Relaxed point defects in Sc2Ge2O7 (Fd-3m)

Each is one defect in a periodic cell, named by the atoms that it adds and removes. Nearby atoms may have rearranged, and its site needn't be the most stable one. Unless it was free, the lattice is the bulk crystal's, which may come from another functional.

One interstitial Al atom (AlGe16O56Sc16, charge +3), loosely relaxed in r2SCAN:
89
Lattice="0 9.6072 0 -9.6072 0 0 0 0 9.6072" pbc="T T T"
Ge -0.043 4.766 0.023
Ge -4.819 9.589 0.021
O -1.312 3.523 0.702
O -6.028 8.377 0.776
O -1.705 1.192 1.085
O -3.634 3.089 1.067
O -8.391 1.16 1.188
O -6.43 6.001 1.191
O -3.644 6.021 1.184
O -8.403 7.982 1.192
O -5.607 1.153 1.253
O -8.467 3.982 1.256
O -0.822 5.96 1.251
O -3.642 8.807 1.251
O -6.053 3.596 1.554
O -1.2 8.374 1.556
Al -2.247 2.579 2.111
Sc -4.905 7.226 2.336
Sc -7.181 9.507 2.336
Ge -4.887 2.438 2.38
Ge -7.209 4.822 2.388
Ge -9.587 7.21 2.388
Ge -2.364 9.533 2.383
Sc -9.186 2.37 2.581
Sc -2.425 5.239 2.576
O -3.33 1.479 3.052
O -8.453 5.96 3.204
O -1.028 0.782 3.418
O -1.297 3.512 3.356
O -4.025 3.785 3.395
O -7.891 3.593 3.639
O -6.027 5.628 3.593
O -1.209 6.529 3.636
O -8.78 8.387 3.594
O -6.004 8.405 3.612
O -5.832 1.612 3.699
O -3.191 8.584 3.7
O -8.247 1.175 4.018
O -3.63 6.168 4.012
Ge -9.561 0.014 4.764
Sc -9.568 4.841 4.832
Ge -4.786 4.847 4.756
Sc -7.207 7.204 4.796
Ge -7.089 2.402 4.853
Ge -2.401 7.324 4.852
Sc -4.861 9.548 4.914
Sc -2.33 2.46 5.002
O -5.889 3.591 5.61
O -1.211 8.518 5.615
O -0.695 1.345 5.826
O -3.449 4.106 5.81
O -3.589 1.212 5.981
O -8.319 3.233 6.015
O -8.413 5.996 5.992
O -5.592 6.001 5.995
O -1.57 6.089 6.008
O -8.406 8.815 5.997
O -6.386 1.186 6.057
O -3.617 8.024 6.057
O -1.131 3.668 6.387
O -6.01 8.399 6.426
Ge -2.392 4.858 7.149
Sc -4.885 2.317 7.216
Ge -9.55 2.411 7.156
Sc -7.181 4.811 7.202
Sc -9.6 7.222 7.205
Ge -4.826 7.182 7.218
Sc -2.481 9.526 7.215
Ge -7.226 9.584 7.219
O -8.414 1.189 7.984
O -3.613 5.993 7.981
O -1.218 1.547 8.239
O -3.258 3.58 8.227
O -6.039 0.772 8.441
O -8.842 3.563 8.442
O -6.025 3.584 8.397
O -1.238 5.574 8.433
O -6.027 6.381 8.399
O -8.028 8.384 8.401
O -4.03 8.368 8.442
O -1.216 8.387 8.398
O -3.651 1.147 8.714
O -8.441 5.97 8.83
Ge -2.431 2.375 9.29
Sc -7.257 2.384 9.543
Sc -2.423 7.159 9.539
Sc -4.845 4.808 9.579
Ge -7.237 7.171 9.584
Sc -9.598 9.566 9.58

One interstitial Al atom (AlGe16O56Sc16, charge +1), loosely relaxed in r2SCAN:
89
Lattice="0 9.6072 0 -9.6072 0 0 0 0 9.6072" pbc="T T T"
Sc -0.006 9.601 0.036
O -1.215 3.663 0.772
O -5.944 8.392 0.772
O -8.38 1.226 1.079
O -5.562 1.18 1.192
O -1.597 1.24 1.22
O -3.577 3.243 1.224
O -8.427 4.045 1.192
O -6.364 6.03 1.225
O -3.566 6.041 1.171
O -0.785 6.047 1.167
O -8.366 8.011 1.221
O -3.56 8.822 1.167
O -1.145 8.461 1.591
O -6.08 3.527 1.819
Ge -4.69 2.309 2.293
Ge -7.298 4.917 2.293
Sc -2.268 4.886 2.319
Sc -4.72 7.339 2.318
Ge -2.375 0.004 2.391
Sc -7.185 0.069 2.383
Sc -9.538 2.422 2.383
Ge -9.603 7.231 2.392
O -3.609 1.163 3.17
O -8.444 5.998 3.171
O -8.55 1.056 3.625
O -6.035 1.593 3.606
O -8.014 3.572 3.606
O -1.201 3.636 3.579
O -1.232 6.438 3.551
O -5.972 8.406 3.579
O -3.169 8.376 3.552
O -1.317 0.767 3.682
O -4.266 3.491 3.726
O -6.117 5.341 3.727
O -8.841 8.289 3.683
Al -6.222 3.385 3.842
O -3.605 6.003 3.963
Sc -4.758 0.05 4.788
Sc -2.289 2.381 4.843
Sc -9.558 4.849 4.79
Ge -2.389 7.218 4.793
Sc -7.227 7.318 4.843
Ge -0.029 9.578 4.75
Ge -4.686 4.921 4.911
Ge -7.641 1.966 5.243
O -6.036 3.57 5.64
O -1.193 8.416 5.635
O -0.674 1.281 5.934
O -8.328 8.933 5.936
O -3.471 1.219 5.993
O -1.606 5.987 5.967
O -8.388 6.135 5.995
O -3.621 8.001 5.967
O -6.011 1.043 6.128
O -8.562 3.595 6.128
O -3.608 4.039 6.05
O -5.569 5.998 6.051
O -1.324 3.527 6.461
O -6.082 8.281 6.462
Sc -4.785 2.406 7.15
Sc -2.392 0.012 7.215
Ge -0.02 2.469 7.236
Sc -7.201 4.821 7.151
Ge -2.38 4.821 7.215
Sc -9.594 7.217 7.215
Ge -4.787 7.226 7.215
Ge -7.138 9.587 7.236
O -8.292 1.315 7.868
O -3.56 6.046 8.003
O -1.167 1.582 8.41
O -5.972 3.634 8.411
O -1.151 5.633 8.361
O -8.026 8.44 8.412
O -1.188 8.419 8.409
O -3.974 8.456 8.36
O -6.046 0.779 8.505
O -8.829 3.561 8.505
O -3.171 3.664 8.455
O -5.942 6.435 8.456
O -3.59 1.237 8.815
O -8.369 6.017 8.815
Sc -7.222 2.385 9.504
Sc -4.735 4.872 9.511
Ge -4.775 0.009 9.583
Ge -2.373 2.425 9.599
Ge -9.598 4.832 9.583
Ge -7.182 7.234 9.6
Sc -2.38 7.226 9.566

One interstitial Al atom (AlGe16O56Sc16, charge +2, atomic moments summing to 0.8 μB), loosely relaxed in r2SCAN:
89
Lattice="0 9.6072 0 -9.6072 0 0 0 0 9.6072" pbc="T T T"
Sc -2.373 7.175 0.032
Ge -2.401 2.45 0.084
O -6.006 8.462 0.712
O -1.073 3.594 0.815
O -5.644 1.232 1.148
O -8.251 4.018 1.11
O -6.384 6.052 1.135
O -3.601 8.835 1.117
O -8.439 1.213 1.178
O -1.627 1.181 1.225
O -0.609 6.047 1.163
O -8.368 8.056 1.184
O -3.655 5.824 1.366
O -3.432 3.154 1.55
O -1.174 8.386 1.592
O -5.761 3.73 1.695
Sc -4.851 7.449 2.197
Sc -1.879 4.898 2.322
Sc -7.268 0.019 2.385
Ge -4.817 2.182 2.446
Ge -7.188 4.838 2.366
Ge -9.511 7.252 2.4
Ge -2.403 9.531 2.398
Sc -0.037 2.306 2.452
Al -4.405 4.646 2.528
O -3.694 0.985 3.247
O -8.23 6.113 3.18
O -3.166 8.16 3.433
O -5.739 5.505 3.451
O -1.268 0.764 3.616
O -6.119 1.54 3.575
O -7.972 3.652 3.572
O -1.05 6.39 3.623
O -6.037 8.406 3.564
O -8.809 8.47 3.595
O -1.181 3.539 3.672
O -4.213 3.373 3.823
O -8.501 1.252 4.017
O -3.414 5.647 4.044
Ge -0.059 0.007 4.81
Ge -7.263 2.425 4.789
Ge -2.396 7.119 4.751
Sc -7.296 7.329 4.828
Sc -4.921 0.011 4.852
Sc -2.417 2.37 4.863
Sc -0.025 4.756 4.897
Ge -4.813 4.76 5.005
O -1.244 8.383 5.559
O -6.114 3.639 5.664
O -3.648 7.97 5.875
O -6.463 1.222 5.982
O -3.664 1.188 6.026
O -0.858 1.185 6.023
O -8.494 3.192 5.972
O -8.431 6.029 5.992
O -1.62 5.988 6.029
O -5.63 6.067 5.952
O -8.444 8.834 5.985
O -3.678 3.96 6.194
O -1.263 3.592 6.444
O -6.049 8.448 6.372
Ge -4.811 7.28 7.139
Ge -7.254 0.021 7.189
Ge -0.062 2.392 7.211
Sc -7.274 4.798 7.174
Sc -0.047 7.201 7.209
Sc -2.426 9.574 7.164
Sc -4.859 2.37 7.255
Ge -2.404 4.812 7.276
O -8.443 1.219 7.985
O -3.606 6.085 7.968
O -6.011 6.495 8.335
O -4.032 8.524 8.283
O -6.046 0.831 8.368
O -1.242 1.644 8.44
O -8.811 3.609 8.351
O -6.042 3.643 8.41
O -1.185 5.605 8.434
O -8.04 8.431 8.378
O -1.239 8.416 8.388
O -3.193 3.743 8.617
O -8.376 6.017 8.757
O -3.663 1.333 8.863
Sc -4.862 5.025 9.352
Ge -4.81 0.053 9.534
Sc -7.291 2.376 9.497
Sc -0.061 0.008 9.604
Ge -9.518 4.802 9.567
Ge -7.225 7.25 9.556
